Relaxed surfaces of Lu3O (P-3m1)

Miller indices refer to the conventional cell with roughly a = 3.5 Å, c = 17.0 Å. A slab's termination, or an adsorbate's site, needn't be the most stable one. Unless it was free, the lattice is the bulk crystal's, which may come from another functional.

A (0001) slab (6 Lu and 2 O atoms), relaxed in r2SCAN:
8
Lattice="3.5651 0 0 -1.7826 3.0875 0 0 0 30.7423" pbc="T T F"
O 1.783 1.029 7.69
Lu 0 2.058 8.239
Lu 1.783 1.029 11.226
Lu 0 2.058 13.993
Lu 1.783 1.029 16.75
Lu 0 2.058 19.517
Lu 1.783 1.029 22.503
O 0 2.058 23.053

A (10-10) slab (24 Lu and 8 O atoms), relaxed in r2SCAN:
32
Lattice="3.5651 0 0 0 17.3003 0 0 0 25.5316" pbc="T T F"
Lu 1.783 1.629 7.539
Lu 1.783 12.641 7.766
O 1.783 16.841 7.797
Lu 1.783 7.02 7.907
Lu 0 15.806 8.417
O 0 1.827 8.611
Lu 0 9.879 8.784
Lu 0 4.339 9.061
O 0 16.547 10.448
Lu 0 12.793 10.611
Lu 0 1.55 10.792
Lu 0 7.211 10.805
Lu 1.783 15.929 11.575
Lu 1.783 10.016 11.675
O 1.783 0.91 11.808
Lu 1.783 4.474 11.927
Lu 1.783 12.817 13.596
O 1.783 16.38 13.717
Lu 1.783 7.275 13.848
Lu 1.783 1.362 13.949
Lu 0 10.08 14.719
Lu 0 15.741 14.732
Lu 0 4.497 14.913
O 0 0.743 15.075
Lu 0 12.952 16.463
Lu 0 7.412 16.74
O 0 15.464 16.913
Lu 0 1.485 17.107
Lu 1.783 10.271 17.617
O 1.783 0.45 17.727
Lu 1.783 4.65 17.758
Lu 1.783 15.661 17.985

A (10-13) slab (24 Lu and 8 O atoms), relaxed in r2SCAN:
32
Lattice="3.5651 0 0 1.7826 19.6238 0 0 0 25.1617" pbc="T T F"
O 1.783 14.177 7.598
Lu 3.565 13.219 8.207
Lu 1.783 6.406 8.408
Lu 3.565 0.021 8.541
Lu 1.783 16.085 8.67
Lu 3.565 9.285 8.787
Lu 1.783 2.898 8.973
O 3.565 15.186 9.393
O 3.565 12.625 10.284
Lu 1.783 11.595 10.942
Lu 3.565 4.954 10.955
Lu 3.565 18.224 11.074
Lu 1.783 7.888 11.359
Lu 3.565 1.502 11.545
Lu 3.565 14.621 11.478
O 1.783 13.617 12.131
O 1.783 11.057 13.03
Lu 1.783 3.55 13.617
Lu 3.565 10.053 13.683
Lu 1.783 16.787 13.802
Lu 3.565 6.452 14.088
Lu 1.783 0.097 14.207
Lu 1.783 13.079 14.219
O 3.565 12.049 14.877
O 3.565 9.489 15.768
Lu 3.565 2.153 16.19
Lu 3.565 15.389 16.375
Lu 1.783 8.589 16.492
Lu 1.783 5.03 16.622
Lu 1.783 18.269 16.754
Lu 3.565 11.456 16.954
O 1.783 10.498 17.563

A (01-12) slab (24 Lu and 8 O atoms), relaxed in r2SCAN:
32
Lattice="3.5651 0 0 0 18.3693 0 0 0 26.0295" pbc="T T F"
Lu 1.783 1.855 7.542
Lu 0 4.801 8.027
O 0 2.394 8.524
O 1.783 18.324 8.457
Lu 0 8.273 8.902
Lu 1.783 11.109 8.898
Lu 0 17.63 9.419
Lu 1.783 14.453 9.846
Lu 0 2.901 10.659
Lu 1.783 6.03 10.67
O 0 0.615 11.089
Lu 0 12.192 11.565
Lu 1.783 9.265 11.657
O 1.783 2.623 11.812
Lu 1.783 0.395 12.351
Lu 0 15.568 12.516
Lu 0 6.944 13.511
Lu 1.783 3.747 13.676
O 1.783 1.519 14.215
Lu 1.783 13.246 14.37
Lu 0 10.319 14.462
O 0 3.527 14.938
Lu 0 1.241 15.368
Lu 1.783 16.481 15.357
Lu 1.783 8.058 16.181
Lu 0 4.881 16.608
Lu 1.783 11.403 17.129
Lu 0 14.239 17.124
O 0 1.749 17.502
O 1.783 4.187 17.57
Lu 0 17.71 18
Lu 1.783 2.286 18.484

A (10-11) slab (24 Lu and 8 O atoms), relaxed in r2SCAN:
32
Lattice="3.5651 0 0 1.7826 17.5737 0 0 0 26.9579" pbc="T T F"
Lu 1.783 12.272 7.817
Lu 3.565 9.467 8.312
O 1.783 16.388 8.515
Lu 3.565 0.913 8.61
Lu 3.565 15.264 8.955
O 1.783 0.953 9.721
Lu 3.565 6.224 9.87
Lu 1.783 3.303 10.57
Lu 3.565 11.889 10.624
Lu 1.783 8.893 11.127
O 3.565 15.638 11.076
Lu 1.783 0.27 11.82
Lu 1.783 14.814 12.063
O 1.783 17.022 12.697
Lu 1.783 5.866 12.78
Lu 3.565 2.982 13.398
Lu 1.783 11.332 13.545
Lu 3.565 8.446 14.162
O 1.783 14.865 14.244
Lu 1.783 17.073 14.878
Lu 3.565 14.045 15.124
Lu 3.565 5.419 15.816
O 3.565 16.25 15.866
Lu 1.783 2.424 16.318
Lu 3.565 11.008 16.372
Lu 1.783 8.09 17.074
O 3.565 13.368 17.222
Lu 3.565 16.618 17.987
Lu 1.783 13.397 18.333
O 1.783 15.497 18.432
Lu 1.783 4.845 18.631
Lu 3.565 2.039 19.125

A (01-13) slab (24 Lu and 8 O atoms), relaxed in r2SCAN:
32
Lattice="3.5651 0 0 -1.7826 19.6238 0 0 0 26.1863" pbc="T T F"
O 1.783 13.709 8.189
Lu 0 14.681 8.763
Lu 0 2.004 8.96
Lu 1.783 8.42 9.018
Lu 0 18.456 9.149
Lu 0 5.54 9.406
Lu 1.783 12.019 9.497
O 0 16.407 10.086
O 1.783 18.502 10.333
Lu 1.783 3.474 11.427
Lu 1.783 16.393 11.385
Lu 0 9.842 11.521
Lu 0 0.318 11.987
Lu 1.783 6.935 11.984
Lu 0 13.292 12.128
O 1.783 17.844 12.982
O 1.783 0.321 13.202
Lu 0 4.872 14.056
Lu 1.783 11.229 14.2
Lu 0 17.847 14.196
Lu 0 8.322 14.663
Lu 1.783 1.772 14.798
Lu 1.783 14.69 14.757
O 0 19.286 15.85
O 0 1.757 16.097
Lu 1.783 6.146 16.687
Lu 0 12.624 16.778
Lu 1.783 19.333 17.034
Lu 1.783 9.744 17.166
Lu 0 16.16 17.224
Lu 0 3.483 17.421
O 1.783 4.455 17.995

A (10-12) slab (24 Lu and 8 O atoms), relaxed in r2SCAN:
32
Lattice="3.5651 0 0 0 18.3693 0 0 0 25.8621" pbc="T T F"
O 0 16.354 7.731
Lu 0 3.527 7.898
Lu 1.783 6.4 7.878
Lu 0 0.024 8.511
Lu 1.783 15.487 8.466
O 1.783 17.615 9.363
Lu 1.783 11.702 9.565
Lu 0 8.667 9.657
Lu 1.783 2.472 10.616
Lu 0 5.421 10.614
O 1.783 15.205 10.612
Lu 0 14.279 11.407
Lu 1.783 17.353 11.506
Lu 0 10.69 12.338
O 0 16.46 12.305
Lu 1.783 7.735 12.412
Lu 0 1.451 13.527
Lu 1.783 4.406 13.452
O 0 14.051 13.555
Lu 1.783 13.159 14.353
Lu 0 16.233 14.452
Lu 1.783 9.669 15.248
O 1.783 15.308 15.247
Lu 0 6.72 15.251
Lu 0 3.475 16.208
Lu 1.783 0.439 16.3
O 1.783 12.898 16.496
Lu 0 12.118 17.348
Lu 1.783 15.026 17.393
Lu 1.783 5.742 17.986
Lu 0 8.615 17.967
O 0 14.159 18.128

A (20-23) slab (42 Lu and 14 O atoms), relaxed in r2SCAN:
56
Lattice="3.5651 0 0 1.7826 35.819 0 0 0 25.6465" pbc="T T F"
O 1.783 15.721 7.541
Lu 1.783 17.822 8.114
Lu 3.565 14.927 8.354
Lu 3.565 29.535 8.424
Lu 1.783 26.7 8.525
Lu 3.565 5.898 8.631
Lu 1.783 3.058 8.862
O 3.565 17.112 9.04
O 3.565 33.377 9.065
Lu 1.783 23.397 9.735
Lu 3.565 11.269 9.82
Lu 1.783 32.518 9.822
Lu 3.565 35.438 9.752
Lu 3.565 20.38 10.055
Lu 1.783 8.266 10.255
O 3.565 14.818 10.505
O 1.783 34.731 10.658
Lu 1.783 28.8 11.145
Lu 3.565 17.06 11.203
Lu 3.565 25.851 11.261
Lu 1.783 5.154 11.45
Lu 1.783 13.994 11.411
Lu 3.565 2.203 11.612
O 1.783 32.358 11.991
O 1.783 16.238 12.076
Lu 3.565 22.634 12.549
Lu 1.783 10.522 12.686
Lu 3.565 31.492 12.84
Lu 1.783 34.556 12.804
Lu 1.783 19.708 12.96
Lu 3.565 7.596 13.096
O 1.783 13.991 13.57
O 3.565 33.691 13.653
Lu 3.565 28.027 14.033
Lu 1.783 16.235 14.235
Lu 1.783 25.076 14.195
Lu 3.565 4.379 14.384
Lu 3.565 13.169 14.443
Lu 1.783 1.429 14.5
O 3.565 31.317 14.986
O 3.565 15.41 15.141
Lu 1.783 21.964 15.39
Lu 3.565 9.849 15.591
Lu 3.565 18.961 15.826
Lu 3.565 33.53 15.822
Lu 1.783 6.832 15.91
Lu 1.783 30.611 15.892
O 3.565 13.116 16.606
O 1.783 32.672 16.579
Lu 1.783 27.172 16.783
Lu 3.565 24.332 17.014
Lu 1.783 3.53 17.119
Lu 3.565 0.694 17.221
Lu 3.565 15.302 17.292
Lu 1.783 12.407 17.532
O 1.783 14.508 18.105

A (02-21) slab (42 Lu and 14 O atoms), relaxed in r2SCAN with the first 21 atoms held:
56
Lattice="3.5651 0 0 -1.7826 34.7382 0 0 0 26.2674" pbc="T T F"
Lu 1.783 30.607 11.227
Lu 1.783 4.954 11.45
Lu 1.783 25.111 11.718
O 1.783 1.353 11.771
Lu 0 33.732 11.982
Lu 1.783 19.336 12.233
O 1.783 16.977 12.443
Lu 0 27.957 12.497
Lu 1.783 13.375 12.765
Lu 0 22.461 12.987
Lu 1.783 7.879 13.255
O 0 18.859 13.309
Lu 0 16.5 13.519
Lu 1.783 2.104 13.771
Lu 0 10.725 14.035
O 0 34.483 13.981
Lu 0 30.882 14.302
Lu 0 5.229 14.525
O 0 1.627 14.846
Lu 0 25.386 14.793
Lu 1.783 34.006 15.057
Lu 1.783 1.441 7.538
O 0 34.025 7.741
Lu 0 30.244 8.394
O 0 1.151 8.641
Lu 0 4.489 8.572
Lu 0 24.826 8.848
Lu 1.783 33.5 8.767
Lu 0 18.915 9.118
O 0 16.77 9.328
Lu 1.783 27.631 9.623
Lu 0 13.029 9.94
Lu 1.783 22.154 10.081
O 1.783 18.619 10.199
Lu 0 7.593 10.289
Lu 1.783 16.263 10.363
Lu 0 1.798 10.69
O 1.783 34.189 10.833
Lu 1.783 10.415 11.131
Lu 0 19.547 15.394
Lu 1.783 28.242 15.506
O 0 17.194 15.554
Lu 0 13.694 15.702
Lu 1.783 22.765 15.842
Lu 0 8.195 16.151
O 1.783 19.042 16.434
Lu 1.783 16.898 16.642
Lu 0 2.347 16.925
Lu 1.783 11.022 16.909
O 1.783 34.728 17.088
Lu 1.783 31.185 17.213
Lu 1.783 5.569 17.351
Lu 1.783 25.755 17.67
O 1.783 1.843 17.964
Lu 0 34.436 18.177
Lu 0 28.513 18.347

A (20-23) slab (42 Lu and 14 O atoms, net moment 0.9 μB), relaxed in r2SCAN with the first 24 atoms held:
56
Lattice="3.5651 0 0 1.7826 35.819 0 0 0 26.5171" pbc="T T F"
Lu 1.783 5.158 11.223
Lu 3.565 17.067 11.215
Lu 1.783 28.796 11.159
Lu 1.783 13.962 11.449
Lu 3.565 25.871 11.441
Lu 3.565 2.232 11.505
O 1.783 16.25 12.062
O 1.783 32.289 12.094
Lu 1.783 10.488 12.65
Lu 3.565 22.668 12.714
Lu 1.783 34.577 12.706
Lu 3.565 7.562 12.932
Lu 3.565 31.472 12.94
Lu 1.783 19.742 12.997
O 1.783 13.981 13.585
O 3.565 33.76 13.553
Lu 3.565 27.998 14.141
Lu 3.565 4.359 14.206
Lu 1.783 16.269 14.197
Lu 3.565 13.163 14.432
Lu 1.783 25.073 14.423
Lu 1.783 1.434 14.488
O 3.565 15.451 15.044
O 3.565 31.491 15.076
O 1.783 15.69 7.577
Lu 1.783 17.795 8.14
Lu 3.565 5.872 8.447
Lu 3.565 14.902 8.389
Lu 1.783 2.99 8.701
O 3.565 17.085 9.05
O 3.565 33.215 9.087
Lu 3.565 35.342 9.654
Lu 3.565 11.278 9.801
Lu 1.783 23.378 9.908
Lu 1.783 32.438 9.907
Lu 1.783 8.285 10.109
Lu 3.565 20.453 10.123
O 3.565 14.792 10.539
O 1.783 34.606 10.563
Lu 3.565 9.764 15.625
Lu 1.783 21.946 15.584
Lu 1.783 6.836 15.848
Lu 3.565 18.948 15.846
Lu 3.565 33.697 15.768
Lu 1.783 30.774 15.993
O 3.565 13.155 16.579
O 1.783 32.871 16.579
Lu 1.783 3.71 16.995
Lu 1.783 27.262 16.951
Lu 3.565 15.324 17.228
Lu 3.565 24.383 17.22
Lu 3.565 0.821 17.259
Lu 1.783 12.427 17.493
O 1.783 14.557 18.055
Lu 1.783 8.973 18.414
Lu 3.565 6.104 18.641

A (20-21) slab (42 Lu and 14 O atoms, net moment 0.8 μB), relaxed in r2SCAN with the first 23 atoms held:
56
Lattice="3.5651 0 0 1.7826 34.7382 0 0 0 26.4625" pbc="T T F"
Lu 1.783 9.536 11.154
Lu 3.565 24.105 11.421
Lu 1.783 15.311 11.67
O 1.783 17.67 11.88
Lu 3.565 29.601 11.912
Lu 1.783 21.271 12.202
O 3.565 33.202 12.233
Lu 1.783 0.823 12.443
Lu 1.783 26.767 12.692
Lu 1.783 6.599 12.959
Lu 1.783 32.543 13.207
O 3.565 0.164 13.418
Lu 1.783 12.095 13.449
Lu 3.565 3.765 13.739
O 1.783 15.696 13.771
Lu 1.783 18.055 13.981
Lu 3.565 9.261 14.23
Lu 1.783 23.831 14.496
Lu 3.565 15.036 14.745
O 3.565 17.396 14.955
Lu 1.783 29.327 14.987
Lu 3.565 20.997 15.277
O 1.783 32.928 15.308
O 1.783 16.349 7.549
Lu 1.783 18.52 7.741
Lu 3.565 15.71 8.482
Lu 1.783 24.344 8.554
O 3.565 17.977 8.753
Lu 1.783 29.752 9.07
O 1.783 33.543 9.128
Lu 3.565 0.954 9.301
Lu 3.565 21.495 9.265
Lu 3.565 26.96 9.813
Lu 3.565 6.798 10.075
Lu 3.565 32.863 10.06
O 1.783 0.472 10.316
Lu 3.565 12.432 10.492
O 3.565 15.972 10.62
Lu 1.783 3.964 10.801
Lu 3.565 18.33 10.89
Lu 3.565 0.477 15.609
Lu 3.565 26.528 15.705
Lu 3.565 6.41 15.877
Lu 3.565 32.381 16.332
Lu 3.565 11.885 16.4
Lu 1.783 3.6 16.584
O 3.565 34.545 16.553
O 3.565 15.387 16.869
Lu 1.783 9.045 17.106
Lu 3.565 17.733 17.132
Lu 3.565 23.66 17.366
Lu 1.783 14.901 17.887
Lu 3.565 29.09 17.856
O 1.783 17.052 18.062
Lu 1.783 20.857 18.114
Lu 1.783 26.305 18.577

A (01-11) slab (24 Lu and 8 O atoms, net moment 0.1 μB), relaxed in r2SCAN with the first 13 atoms held:
32
Lattice="3.5651 0 0 -1.7826 17.5737 0 0 0 26.9066" pbc="T T F"
Lu 1.783 10.781 11.187
Lu 0 2.17 11.678
O 1.783 17.412 12.094
Lu 1.783 5.349 12.156
Lu 1.783 13.852 12.73
O 1.783 1.789 12.792
Lu 0 17.031 13.208
Lu 1.783 8.42 13.699
Lu 0 11.323 14.226
Lu 1.783 2.712 14.718
O 1.783 0.381 15.134
Lu 0 5.891 15.196
Lu 0 14.395 15.769
Lu 1.783 7.35 7.909
Lu 0 10.157 8.342
Lu 1.783 1.487 8.601
O 0 16.947 9
Lu 0 4.797 9.287
O 0 1.297 9.712
Lu 0 13.293 9.901
Lu 1.783 16.532 10.081
Lu 0 7.874 10.725
O 0 2.361 15.9
Lu 0 0.03 16.25
Lu 0 8.983 16.52
Lu 1.783 11.862 17.154
Lu 0 3.224 17.899
Lu 1.783 6.514 17.98
O 0 0.862 18.232
Lu 1.783 15.107 18.602
O 1.783 2.793 18.969
Lu 1.783 0.664 19.356
